Relaxed structures from a DFT study of the etch step *AlF2 + *F → AlF3(g) (the Al is an adatom, and takes F from the terrace) on Al(111) with 8.2 F per nm² on its terrace

They can include metastable forms and reference structures, such as a clean host or a free molecule. Learned potentials proposed many of the starting structures, and made any amorphous part.

A slab (Al65F11), relaxed in r2SCAN+rVV10 with the first 32 atoms held:
76
Lattice="11.281 0 0 -5.6405 9.7696 0 0 0 22.5" pbc="T T F"
Al 0 1.628 6
Al 2.82 1.628 6
Al 5.641 1.628 6
Al 8.461 1.628 6
Al -1.41 4.071 6
Al 1.41 4.071 6
Al 4.23 4.071 6
Al 7.051 4.071 6
Al -2.82 6.513 6
Al 0 6.513 6
Al 2.82 6.513 6
Al 5.641 6.513 6
Al -4.23 8.956 6
Al -1.41 8.956 6
Al 1.41 8.956 6
Al 4.23 8.956 6
Al 1.41 0.814 8.303
Al 4.23 0.814 8.303
Al 7.051 0.814 8.303
Al 9.871 0.814 8.303
Al 0 3.257 8.303
Al 2.82 3.257 8.303
Al 5.64 3.257 8.303
Al 8.461 3.257 8.303
Al -1.41 5.699 8.303
Al 1.41 5.699 8.303
Al 4.23 5.699 8.303
Al 7.051 5.699 8.303
Al -2.82 8.141 8.303
Al 0 8.141 8.303
Al 2.82 8.141 8.303
Al 5.641 8.141 8.303
Al 11.241 0.033 10.532
Al 4.185 2.466 10.51
Al 0.03 4.851 10.481
Al 2.895 4.918 10.539
Al 1.436 7.347 10.548
Al -2.785 9.755 10.535
Al 8.425 0.004 10.646
Al 7.039 2.458 10.574
Al 5.645 4.919 10.639
Al 7.095 7.238 10.582
Al 4.231 7.333 10.589
Al 1.368 2.375 10.655
Al 8.48 4.845 10.695
Al -1.412 7.35 10.658
Al 0.008 9.715 10.693
Al 9.874 2.383 10.78
Al -4.268 8.932 12.573
Al 5.403 1.753 12.682
Al 1.61 4.154 12.656
Al 0.114 6.402 12.703
Al 4.258 9.043 12.812
Al 8.186 1.628 12.909
Al -1.136 4.083 12.851
Al 2.764 1.595 12.987
Al 6.987 4.128 12.984
Al -2.632 6.442 13.009
Al 2.779 6.669 12.981
Al 5.541 6.684 12.968
Al 4.243 4.125 13.094
Al -1.45 8.989 13.139
Al 1.368 8.94 13.167
Al 0.051 1.657 13.402
F 7.93 2.995 14.111
F 7.626 5.46 14.173
F 10.375 0.39 14.293
F 7.729 0.472 14.282
F -0.723 3.031 14.346
F -2.284 7.727 14.278
F -0.053 8.91 14.355
F 1.546 1.616 14.455
F 5.459 6.689 14.897
F 4.213 4.34 15.002
Al 3.834 6.062 15.259
F 3.439 6.329 16.829

A slab (Al65F11), relaxed in r2SCAN+rVV10 with the first 32 atoms held:
76
Lattice="11.281 0 0 -5.6405 9.7696 0 0 0 22.5" pbc="T T F"
Al 0 1.628 6
Al 2.82 1.628 6
Al 5.641 1.628 6
Al 8.461 1.628 6
Al -1.41 4.071 6
Al 1.41 4.071 6
Al 4.23 4.071 6
Al 7.051 4.071 6
Al -2.82 6.513 6
Al 0 6.513 6
Al 2.82 6.513 6
Al 5.641 6.513 6
Al -4.23 8.956 6
Al -1.41 8.956 6
Al 1.41 8.956 6
Al 4.23 8.956 6
Al 1.41 0.814 8.303
Al 4.23 0.814 8.303
Al 7.051 0.814 8.303
Al 9.871 0.814 8.303
Al 0 3.257 8.303
Al 2.82 3.257 8.303
Al 5.64 3.257 8.303
Al 8.461 3.257 8.303
Al -1.41 5.699 8.303
Al 1.41 5.699 8.303
Al 4.23 5.699 8.303
Al 7.051 5.699 8.303
Al -2.82 8.141 8.303
Al 0 8.141 8.303
Al 2.82 8.141 8.303
Al 5.641 8.141 8.303
Al 5.703 0.048 10.514
Al 1.483 2.419 10.513
Al -1.419 2.49 10.521
Al 2.839 4.857 10.517
Al -1.443 7.257 10.511
Al -5.608 9.738 10.525
Al 0.013 4.928 10.635
Al 5.666 4.911 10.577
Al 4.216 7.34 10.553
Al 2.813 9.745 10.643
Al 2.799 0.003 10.69
Al 4.282 2.387 10.679
Al 7.046 2.485 10.719
Al 7.049 7.321 10.711
Al 1.345 7.399 10.694
Al -2.794 4.872 10.804
Al 0.019 1.655 12.616
Al -1.223 8.842 12.561
Al 4.151 4.086 12.742
Al 2.742 6.376 12.676
Al 8.569 1.687 12.781
Al 1.483 3.926 12.799
Al 5.427 6.643 12.907
Al 4.29 9.079 12.933
Al -1.207 4.09 13.013
Al 6.855 4.158 13.038
Al -2.908 6.569 13.012
Al 2.943 1.593 13.113
Al -4.268 8.99 13.129
Al 5.822 1.555 13.224
Al 0.1 6.528 13.229
Al 1.499 8.971 13.342
F 9.04 3.019 14.09
F 7.714 5.273 14.211
F 2.006 0.529 14.304
F 4.348 1.501 14.335
F -3.443 7.794 14.292
F 6.442 2.947 14.356
F -0.812 5.37 14.367
F 3.069 8.884 14.363
F 0.718 7.713 14.536
F 5.282 6.465 14.846
Al 3.799 5.474 14.935
F 3.358 5.329 16.511

A slab (Al65F11), relaxed in r2SCAN+rVV10 with the first 32 atoms held:
76
Lattice="11.281 0 0 -5.6405 9.7696 0 0 0 22.5" pbc="T T F"
Al 0 1.628 6
Al 2.82 1.628 6
Al 5.641 1.628 6
Al 8.461 1.628 6
Al -1.41 4.071 6
Al 1.41 4.071 6
Al 4.23 4.071 6
Al 7.051 4.071 6
Al -2.82 6.513 6
Al 0 6.513 6
Al 2.82 6.513 6
Al 5.641 6.513 6
Al -4.23 8.956 6
Al -1.41 8.956 6
Al 1.41 8.956 6
Al 4.23 8.956 6
Al 1.41 0.814 8.303
Al 4.23 0.814 8.303
Al 7.051 0.814 8.303
Al 9.871 0.814 8.303
Al 0 3.257 8.303
Al 2.82 3.257 8.303
Al 5.64 3.257 8.303
Al 8.461 3.257 8.303
Al -1.41 5.699 8.303
Al 1.41 5.699 8.303
Al 4.23 5.699 8.303
Al 7.051 5.699 8.303
Al -2.82 8.141 8.303
Al 0 8.141 8.303
Al 2.82 8.141 8.303
Al 5.641 8.141 8.303
Al 5.703 0.046 10.514
Al 1.483 2.419 10.513
Al -1.419 2.49 10.521
Al 2.838 4.858 10.518
Al -1.442 7.258 10.512
Al -5.608 9.737 10.525
Al 0.013 4.928 10.635
Al 5.668 4.912 10.575
Al 4.215 7.34 10.555
Al 2.813 9.745 10.642
Al 2.797 0.003 10.688
Al 4.282 2.385 10.678
Al 7.046 2.485 10.718
Al 7.05 7.321 10.714
Al 1.348 7.397 10.695
Al -2.793 4.873 10.807
Al 0.018 1.654 12.616
Al -1.228 8.846 12.561
Al 4.155 4.083 12.734
Al 2.742 6.37 12.684
Al 8.567 1.687 12.78
Al 1.484 3.926 12.799
Al 5.426 6.642 12.907
Al 4.288 9.078 12.933
Al -1.206 4.086 13.011
Al 6.857 4.159 13.04
Al -2.908 6.572 13.016
Al 2.943 1.593 13.112
Al -4.272 8.991 13.132
Al 5.819 1.559 13.225
Al 0.098 6.528 13.222
Al 1.494 8.974 13.335
F 9.039 3.018 14.089
F 7.716 5.273 14.213
F 2.003 0.532 14.304
F 4.346 1.506 14.336
F -3.446 7.796 14.296
F 6.443 2.949 14.358
F -0.813 5.37 14.363
F 3.062 8.886 14.359
F 0.713 7.716 14.529
F 5.284 6.461 14.846
Al 3.808 5.46 14.936
F 3.396 5.276 16.516

A slab (Al65F11), relaxed in r2SCAN+rVV10 with the first 32 atoms held:
76
Lattice="11.281 0 0 -5.6405 9.7696 0 0 0 25" pbc="T T F"
Al 0 1.628 6
Al 2.82 1.628 6
Al 5.641 1.628 6
Al 8.461 1.628 6
Al -1.41 4.071 6
Al 1.41 4.071 6
Al 4.23 4.071 6
Al 7.051 4.071 6
Al -2.82 6.513 6
Al 0 6.513 6
Al 2.82 6.513 6
Al 5.641 6.513 6
Al -4.23 8.956 6
Al -1.41 8.956 6
Al 1.41 8.956 6
Al 4.23 8.956 6
Al 1.41 0.814 8.303
Al 4.23 0.814 8.303
Al 7.051 0.814 8.303
Al 9.871 0.814 8.303
Al 0 3.257 8.303
Al 2.82 3.257 8.303
Al 5.64 3.257 8.303
Al 8.461 3.257 8.303
Al -1.41 5.699 8.303
Al 1.41 5.699 8.303
Al 4.23 5.699 8.303
Al 7.051 5.699 8.303
Al -2.82 8.141 8.303
Al 0 8.141 8.303
Al 2.82 8.141 8.303
Al 5.641 8.141 8.303
Al 5.703 0.046 10.515
Al 1.483 2.42 10.513
Al -1.419 2.489 10.521
Al 2.838 4.858 10.518
Al -1.442 7.257 10.513
Al -5.608 9.737 10.526
Al 0.014 4.927 10.635
Al 5.666 4.911 10.577
Al 4.215 7.34 10.555
Al 2.813 9.744 10.643
Al 2.797 0.003 10.688
Al 4.281 2.385 10.677
Al 7.046 2.484 10.717
Al 7.049 7.321 10.712
Al 1.348 7.397 10.695
Al -2.794 4.872 10.804
Al 0.018 1.654 12.616
Al -1.228 8.847 12.561
Al 4.154 4.082 12.737
Al 2.743 6.368 12.682
Al 8.568 1.687 12.781
Al 1.483 3.924 12.801
Al 5.425 6.642 12.909
Al 4.29 9.079 12.934
Al -1.206 4.09 13.01
Al 6.859 4.156 13.037
Al -2.91 6.57 13.012
Al 2.944 1.591 13.114
Al -4.27 8.99 13.132
Al 5.821 1.56 13.226
Al 0.101 6.53 13.222
Al 1.495 8.974 13.339
F 9.042 3.021 14.089
F 7.715 5.273 14.21
F 2.005 0.528 14.307
F 4.348 1.504 14.339
F -3.441 7.793 14.293
F 6.444 2.95 14.36
F -0.816 5.376 14.361
F 3.064 8.883 14.359
F 0.712 7.717 14.531
F 5.285 6.46 14.847
Al 3.813 5.454 14.939
F 3.378 5.306 16.516

A slab (Al64F8), relaxed in r2SCAN+rVV10 with the first 32 atoms held:
72
Lattice="11.281 0 0 -5.6405 9.7696 0 0 0 25" pbc="T T F"
Al 0 1.628 6
Al 2.82 1.628 6
Al 5.641 1.628 6
Al 8.461 1.628 6
Al -1.41 4.071 6
Al 1.41 4.071 6
Al 4.23 4.071 6
Al 7.051 4.071 6
Al -2.82 6.513 6
Al 0 6.513 6
Al 2.82 6.513 6
Al 5.641 6.513 6
Al -4.23 8.956 6
Al -1.41 8.956 6
Al 1.41 8.956 6
Al 4.23 8.956 6
Al 1.41 0.814 8.303
Al 4.23 0.814 8.303
Al 7.051 0.814 8.303
Al 9.871 0.814 8.303
Al 0 3.257 8.303
Al 2.82 3.257 8.303
Al 5.64 3.257 8.303
Al 8.461 3.257 8.303
Al -1.41 5.699 8.303
Al 1.41 5.699 8.303
Al 4.23 5.699 8.303
Al 7.051 5.699 8.303
Al -2.82 8.141 8.303
Al 0 8.141 8.303
Al 2.82 8.141 8.303
Al 5.641 8.141 8.303
Al 9.842 2.43 10.535
Al -2.821 4.889 10.546
Al -4.198 7.325 10.496
Al -1.372 7.289 10.521
Al 0.014 9.761 10.456
Al 2.82 0.015 10.584
Al 8.545 0.02 10.606
Al 1.431 2.423 10.648
Al 7.073 2.443 10.557
Al 4.179 2.491 10.612
Al 0.058 4.862 10.613
Al 5.584 4.874 10.554
Al 1.472 7.264 10.614
Al 4.192 7.299 10.658
Al -5.618 9.744 10.66
Al 2.822 4.886 11.049
Al 1.398 9.053 12.64
Al 5.613 1.58 12.677
Al 5.826 6.552 12.72
Al -1.301 8.902 12.724
Al -0.241 1.624 12.785
Al -1.558 4.073 12.799
Al 6.954 4.12 12.835
Al -2.728 6.511 12.848
Al -4.087 8.845 12.849
Al 0.026 6.536 12.893
Al 2.871 1.523 12.996
Al 1.125 3.867 13.01
Al 4.306 8.842 13.052
Al 8.23 1.733 13.157
Al 4.267 4.017 13.271
Al 2.909 6.493 13.475
F 1.926 0.411 14.134
F 10.55 0.442 14.139
F 3.458 2.678 14.297
F 1.287 6.517 14.284
F 3.697 5.243 14.536
F 3.569 7.889 14.469
F 1.211 3.942 14.686
F 8.245 1.605 14.834

A slab (Al64F8), relaxed in r2SCAN+rVV10 with the first 32 atoms held:
72
Lattice="11.281 0 0 -5.6405 9.7696 0 0 0 25" pbc="T T F"
Al 0 1.628 6
Al 2.82 1.628 6
Al 5.641 1.628 6
Al 8.461 1.628 6
Al -1.41 4.071 6
Al 1.41 4.071 6
Al 4.23 4.071 6
Al 7.051 4.071 6
Al -2.82 6.513 6
Al 0 6.513 6
Al 2.82 6.513 6
Al 5.641 6.513 6
Al -4.23 8.956 6
Al -1.41 8.956 6
Al 1.41 8.956 6
Al 4.23 8.956 6
Al 1.41 0.814 8.303
Al 4.23 0.814 8.303
Al 7.051 0.814 8.303
Al 9.871 0.814 8.303
Al 0 3.257 8.303
Al 2.82 3.257 8.303
Al 5.64 3.257 8.303
Al 8.461 3.257 8.303
Al -1.41 5.699 8.303
Al 1.41 5.699 8.303
Al 4.23 5.699 8.303
Al 7.051 5.699 8.303
Al -2.82 8.141 8.303
Al 0 8.141 8.303
Al 2.82 8.141 8.303
Al 5.641 8.141 8.303
Al 7.069 2.415 10.469
Al -0.018 4.929 10.506
Al 1.436 7.361 10.525
Al 8.487 0.008 10.582
Al 11.244 0.015 10.62
Al 1.437 2.445 10.572
Al -1.395 2.46 10.604
Al 2.874 4.843 10.587
Al 5.624 4.879 10.617
Al -2.802 4.953 10.576
Al 4.273 7.281 10.555
Al -0.025 9.753 10.585
Al 2.842 0.005 10.689
Al 4.191 2.414 10.679
Al -1.476 7.36 10.67
Al 7.046 7.302 10.788
Al 7.132 3.901 12.638
Al 5.839 1.61 12.73
Al 2.77 6.49 12.742
Al 0.112 6.628 12.699
Al -1.426 4.228 12.837
Al 1.296 4.199 12.752
Al 4.143 8.737 12.84
Al -4.417 9.113 12.826
Al 8.553 1.605 12.888
Al 0.054 1.838 12.912
Al 1.438 8.989 12.898
Al 4.271 3.901 13.066
Al 5.669 6.232 13.094
Al 2.756 1.577 13.174
Al -1.371 8.93 13.156
Al -2.853 6.512 13.421
F 5.458 8.787 14.136
F 9.95 1.484 14.157
F 3.728 0.482 14.335
F 3.335 2.934 14.329
F 4.778 5.123 14.345
F -2.001 5.172 14.372
F 6.915 6.506 14.45
F -2.085 7.782 14.462

A slab (Al64F8), relaxed in r2SCAN+rVV10 with the first 32 atoms held:
72
Lattice="11.281 0 0 -5.6405 9.7696 0 0 0 25" pbc="T T F"
Al 0 1.628 6
Al 2.82 1.628 6
Al 5.641 1.628 6
Al 8.461 1.628 6
Al -1.41 4.071 6
Al 1.41 4.071 6
Al 4.23 4.071 6
Al 7.051 4.071 6
Al -2.82 6.513 6
Al 0 6.513 6
Al 2.82 6.513 6
Al 5.641 6.513 6
Al -4.23 8.956 6
Al -1.41 8.956 6
Al 1.41 8.956 6
Al 4.23 8.956 6
Al 1.41 0.814 8.303
Al 4.23 0.814 8.303
Al 7.051 0.814 8.303
Al 9.871 0.814 8.303
Al 0 3.257 8.303
Al 2.82 3.257 8.303
Al 5.64 3.257 8.303
Al 8.461 3.257 8.303
Al -1.41 5.699 8.303
Al 1.41 5.699 8.303
Al 4.23 5.699 8.303
Al 7.051 5.699 8.303
Al -2.82 8.141 8.303
Al 0 8.141 8.303
Al 2.82 8.141 8.303
Al 5.641 8.141 8.303
Al 0.077 0.029 10.486
Al 4.22 2.48 10.485
Al 8.441 4.857 10.466
Al 4.226 7.309 10.535
Al 8.402 0.016 10.635
Al 7.09 2.414 10.584
Al 1.371 2.465 10.617
Al 0.02 4.897 10.574
Al 2.848 4.881 10.577
Al 5.606 4.879 10.623
Al -1.383 7.335 10.57
Al 7.02 7.368 10.642
Al 0.024 9.76 10.562
Al 9.905 2.357 10.674
Al 1.394 7.322 10.716
Al -2.816 9.722 10.651
Al 4.373 9.013 12.524
Al -2.836 6.381 12.641
Al 2.859 1.713 12.694
Al 5.515 1.736 12.709
Al -1.536 4.101 12.659
Al 7.011 4.009 12.855
Al 1.438 4.118 12.904
Al 2.886 6.493 12.915
Al -1.341 8.999 12.929
Al 5.68 6.533 12.974
Al 8.541 1.652 13.134
Al -0.126 6.452 13.061
Al 1.386 8.941 13.083
Al -4.173 9.027 13.246
Al 0.106 1.634 13.279
Al 4.246 4.13 13.376
F 7.579 0.514 14.243
F 2.299 7.728 14.169
F 0.709 3.1 14.283
F 6.306 7.717 14.324
F -2.621 8.872 14.283
F 9.915 1.595 14.408
F -0.086 6.407 14.747
F 4.177 4.031 15.052

A slab (Al64F8), relaxed in r2SCAN+rVV10 with the first 32 atoms held:
72
Lattice="11.281 0 0 -5.6405 9.7696 0 0 0 25" pbc="T T F"
Al 0 1.628 6
Al 2.82 1.628 6
Al 5.641 1.628 6
Al 8.461 1.628 6
Al -1.41 4.071 6
Al 1.41 4.071 6
Al 4.23 4.071 6
Al 7.051 4.071 6
Al -2.82 6.513 6
Al 0 6.513 6
Al 2.82 6.513 6
Al 5.641 6.513 6
Al -4.23 8.956 6
Al -1.41 8.956 6
Al 1.41 8.956 6
Al 4.23 8.956 6
Al 1.41 0.814 8.303
Al 4.23 0.814 8.303
Al 7.051 0.814 8.303
Al 9.871 0.814 8.303
Al 0 3.257 8.303
Al 2.82 3.257 8.303
Al 5.64 3.257 8.303
Al 8.461 3.257 8.303
Al -1.41 5.699 8.303
Al 1.41 5.699 8.303
Al 4.23 5.699 8.303
Al 7.051 5.699 8.303
Al -2.82 8.141 8.303
Al 0 8.141 8.303
Al 2.82 8.141 8.303
Al 5.641 8.141 8.303
Al 4.183 2.444 10.488
Al 7.07 2.447 10.513
Al -0.005 4.841 10.548
Al 5.668 4.861 10.546
Al 4.192 7.317 10.531
Al 0.029 0.003 10.56
Al 2.857 0.014 10.563
Al 1.439 2.428 10.581
Al 9.874 2.391 10.612
Al 8.434 4.846 10.593
Al 2.771 4.916 10.612
Al -4.201 7.314 10.595
Al -1.423 7.351 10.55
Al 0.083 9.75 10.574
Al 1.438 7.346 10.747
Al 2.824 9.74 10.774
Al 5.555 1.809 12.62
Al 4.21 4.077 12.716
Al -0.21 6.4 12.671
Al 5.529 6.455 12.783
Al -4.068 8.934 12.814
Al 4.473 8.907 12.796
Al -1.215 9.108 12.797
Al 0.084 1.633 12.889
Al 8.29 1.754 12.893
Al -1.462 3.985 12.879
Al 1.355 4.023 12.937
Al -2.899 6.425 12.902
Al 2.844 1.621 13.226
Al 2.764 6.449 13.168
Al 1.516 8.973 13.344
Al 6.966 4.132 13.379
F 10.403 0.547 14.063
F -3.293 7.792 14.124
F 7.798 0.626 14.302
F 1.941 5.168 14.288
F -0.067 8.913 14.271
F 2.275 7.718 14.438
F 2.879 1.621 14.912
F 6.928 4.032 15.055

A slab (Al64F8), relaxed in r2SCAN+rVV10 with the first 32 atoms held:
72
Lattice="11.281 0 0 -5.6405 9.7696 0 0 0 25" pbc="T T F"
Al 0 1.628 6
Al 2.82 1.628 6
Al 5.641 1.628 6
Al 8.461 1.628 6
Al -1.41 4.071 6
Al 1.41 4.071 6
Al 4.23 4.071 6
Al 7.051 4.071 6
Al -2.82 6.513 6
Al 0 6.513 6
Al 2.82 6.513 6
Al 5.641 6.513 6
Al -4.23 8.956 6
Al -1.41 8.956 6
Al 1.41 8.956 6
Al 4.23 8.956 6
Al 1.41 0.814 8.303
Al 4.23 0.814 8.303
Al 7.051 0.814 8.303
Al 9.871 0.814 8.303
Al 0 3.257 8.303
Al 2.82 3.257 8.303
Al 5.64 3.257 8.303
Al 8.461 3.257 8.303
Al -1.41 5.699 8.303
Al 1.41 5.699 8.303
Al 4.23 5.699 8.303
Al 7.051 5.699 8.303
Al -2.82 8.141 8.303
Al 0 8.141 8.303
Al 2.82 8.141 8.303
Al 5.641 8.141 8.303
Al 5.58 0.023 10.519
Al 11.239 0.027 10.542
Al 2.813 4.906 10.516
Al 5.686 4.884 10.522
Al 1.45 7.335 10.515
Al 2.828 0.013 10.587
Al -1.374 2.416 10.585
Al 1.386 2.423 10.607
Al 7.026 2.4 10.568
Al -0.009 4.858 10.573
Al -1.445 7.28 10.58
Al 4.238 7.33 10.647
Al 2.849 9.732 10.634
Al 4.258 2.433 10.679
Al -2.796 4.899 10.681
Al -4.165 7.311 10.683
Al 4.166 4.275 12.711
Al 0.142 6.527 12.691
Al 1.187 9.046 12.717
Al 8.507 1.578 12.797
Al 7.015 3.886 12.772
Al -1.529 8.761 12.815
Al -4.39 9.237 12.759
Al 2.846 1.725 12.931
Al 1.445 4.172 12.873
Al 5.782 6.474 12.877
Al 2.817 6.565 12.935
Al -1.369 3.977 12.971
Al 5.599 1.581 13.141
Al 4.261 8.87 13.056
Al -2.801 6.344 13.44
Al 0.267 1.904 13.706
F 9.36 0.533 14.097
F 6.251 2.944 14.241
F 4.122 1.472 14.282
F 3.391 7.729 14.279
F -2.166 7.818 14.322
F -1.954 5.087 14.441
F 6.914 6.412 14.396
F 0.182 1.765 15.366

A slab (Al64F8), relaxed in r2SCAN+rVV10 with the first 32 atoms held:
72
Lattice="11.281 0 0 -5.6405 9.7696 0 0 0 25" pbc="T T F"
Al 0 1.628 6
Al 2.82 1.628 6
Al 5.641 1.628 6
Al 8.461 1.628 6
Al -1.41 4.071 6
Al 1.41 4.071 6
Al 4.23 4.071 6
Al 7.051 4.071 6
Al -2.82 6.513 6
Al 0 6.513 6
Al 2.82 6.513 6
Al 5.641 6.513 6
Al -4.23 8.956 6
Al -1.41 8.956 6
Al 1.41 8.956 6
Al 4.23 8.956 6
Al 1.41 0.814 8.303
Al 4.23 0.814 8.303
Al 7.051 0.814 8.303
Al 9.871 0.814 8.303
Al 0 3.257 8.303
Al 2.82 3.257 8.303
Al 5.64 3.257 8.303
Al 8.461 3.257 8.303
Al -1.41 5.699 8.303
Al 1.41 5.699 8.303
Al 4.23 5.699 8.303
Al 7.051 5.699 8.303
Al -2.82 8.141 8.303
Al 0 8.141 8.303
Al 2.82 8.141 8.303
Al 5.641 8.141 8.303
Al 1.472 2.429 10.513
Al -1.406 2.472 10.527
Al 2.783 4.911 10.541
Al 5.663 4.875 10.525
Al 4.196 7.327 10.541
Al -5.6 9.72 10.518
Al 2.822 9.766 10.508
Al 4.269 2.406 10.644
Al -0.016 4.869 10.627
Al -4.186 7.301 10.641
Al 1.438 7.297 10.575
Al -1.419 7.357 10.619
Al -0.027 9.737 10.613
Al 7.069 2.479 10.673
Al 8.473 4.831 10.743
Al -2.807 9.75 10.734
Al 0.019 1.636 12.612
Al 4.106 4.187 12.708
Al 5.483 6.586 12.728
Al 8.599 1.569 12.76
Al 1.483 3.95 12.847
Al -0.009 6.629 12.817
Al 1.509 9.01 12.799
Al 4.283 8.99 12.83
Al 2.859 1.573 13.021
Al 5.82 1.585 12.961
Al 6.842 4.188 13.038
Al -2.704 6.367 12.977
Al -4.214 8.92 13.042
Al 2.801 6.613 13.147
Al -1.148 4.046 13.412
F 4.389 1.137 13.957
F -3.072 7.807 13.993
F 8.846 2.858 14.061
F 6.294 2.895 14.236
F 2.032 0.437 14.251
F 7.718 5.232 14.275
Al 0.904 5.411 15.002
F 2.572 6.405 14.956
F -0.792 4.443 15.152

A slab (Al65F11), relaxed in r2SCAN+rVV10 with the first 32 atoms held:
76
Lattice="11.281 0 0 -5.6405 9.7696 0 0 0 25" pbc="T T F"
Al 0 1.628 6
Al 2.82 1.628 6
Al 5.641 1.628 6
Al 8.461 1.628 6
Al -1.41 4.071 6
Al 1.41 4.071 6
Al 4.23 4.071 6
Al 7.051 4.071 6
Al -2.82 6.513 6
Al 0 6.513 6
Al 2.82 6.513 6
Al 5.641 6.513 6
Al -4.23 8.956 6
Al -1.41 8.956 6
Al 1.41 8.956 6
Al 4.23 8.956 6
Al 1.41 0.814 8.303
Al 4.23 0.814 8.303
Al 7.051 0.814 8.303
Al 9.871 0.814 8.303
Al 0 3.257 8.303
Al 2.82 3.257 8.303
Al 5.64 3.257 8.303
Al 8.461 3.257 8.303
Al -1.41 5.699 8.303
Al 1.41 5.699 8.303
Al 4.23 5.699 8.303
Al 7.051 5.699 8.303
Al -2.82 8.141 8.303
Al 0 8.141 8.303
Al 2.82 8.141 8.303
Al 5.641 8.141 8.303
Al 7.017 2.477 10.505
Al 8.457 4.808 10.522
Al -1.355 7.375 10.524
Al 2.834 9.758 10.47
Al 5.604 0.014 10.623
Al -1.354 2.476 10.636
Al 1.388 2.453 10.557
Al -0.075 4.923 10.642
Al 2.86 4.905 10.596
Al 5.642 4.871 10.58
Al 1.41 7.254 10.642
Al 4.27 7.336 10.573
Al -4.198 7.366 10.603
Al 0.028 0.008 10.721
Al 2.863 0.013 10.722
Al 4.183 2.458 10.659
Al 8.31 1.627 12.604
Al -2.627 6.374 12.571
Al 1.392 4.106 12.711
Al 1.436 8.962 12.695
Al 4.079 8.996 12.844
Al 2.514 1.693 12.937
Al 5.638 1.729 12.87
Al 5.72 6.47 12.862
Al 4.322 4.131 13.04
Al 7.128 4.101 13.025
Al 2.895 6.571 12.953
Al -4.04 8.884 13.018
Al -0.22 1.602 13.168
Al -1.246 8.843 13.201
Al 0.149 6.515 13.536
Al -1.412 4.182 13.837
F 6.218 7.775 14.105
F 4.891 0.646 14.154
F 10.415 0.179 14.264
F -2.712 8.812 14.338
F 1.774 6.565 14.5
F -0.686 2.729 14.635
F 8.25 4.031 14.626
F 2.61 1.832 14.876
F 4.012 4.076 14.946
F -0.629 5.448 14.889
Al 2.326 3.563 15.086
F 1.71 3.908 16.564

A slab (Al65F11), relaxed in r2SCAN+rVV10 with the first 32 atoms held:
76
Lattice="11.281 0 0 -5.6405 9.7696 0 0 0 25" pbc="T T F"
Al 0 1.628 6
Al 2.82 1.628 6
Al 5.641 1.628 6
Al 8.461 1.628 6
Al -1.41 4.071 6
Al 1.41 4.071 6
Al 4.23 4.071 6
Al 7.051 4.071 6
Al -2.82 6.513 6
Al 0 6.513 6
Al 2.82 6.513 6
Al 5.641 6.513 6
Al -4.23 8.956 6
Al -1.41 8.956 6
Al 1.41 8.956 6
Al 4.23 8.956 6
Al 1.41 0.814 8.303
Al 4.23 0.814 8.303
Al 7.051 0.814 8.303
Al 9.871 0.814 8.303
Al 0 3.257 8.303
Al 2.82 3.257 8.303
Al 5.64 3.257 8.303
Al 8.461 3.257 8.303
Al -1.41 5.699 8.303
Al 1.41 5.699 8.303
Al 4.23 5.699 8.303
Al 7.051 5.699 8.303
Al -2.82 8.141 8.303
Al 0 8.141 8.303
Al 2.82 8.141 8.303
Al 5.641 8.141 8.303
Al 1.404 2.437 10.504
Al 9.824 2.515 10.539
Al -2.777 4.929 10.512
Al 5.594 4.864 10.481
Al 5.705 0.032 10.601
Al 2.801 4.844 10.613
Al 0.021 4.906 10.645
Al -1.38 7.333 10.569
Al 1.438 7.27 10.552
Al 4.187 7.349 10.587
Al -4.206 7.375 10.65
Al -5.602 9.703 10.637
Al 8.501 0.041 10.666
Al 4.256 2.382 10.694
Al 7.044 2.419 10.654
Al -2.818 9.73 10.711
Al -0.13 1.717 12.62
Al 7.033 4.278 12.595
Al 5.53 6.437 12.687
Al 2.587 1.619 12.833
Al 1.554 8.758 12.754
Al -1.159 8.976 12.8
Al 4.161 3.948 12.92
Al -1.431 4.226 12.934
Al -2.802 6.602 12.932
Al 1.332 3.991 13.018
Al 2.869 6.301 12.99
Al 8.497 1.871 13.056
Al -0.021 6.539 13.097
Al 4.278 9.08 13.081
Al 5.672 1.71 13.29
Al -4.267 8.932 13.43
F 4.792 0.397 14.222
F 2.801 8.914 14.19
F 2.145 0.554 14.327
F 7.175 1.5 14.298
F 9.16 3.161 14.297
F 4.942 3.014 14.366
F -3.398 7.648 14.399
F 5.506 8.943 14.483
F 2.803 6.314 14.922
F 0.164 6.478 15.006
Al 1.426 5.252 15.287
F 1.442 4.787 16.859
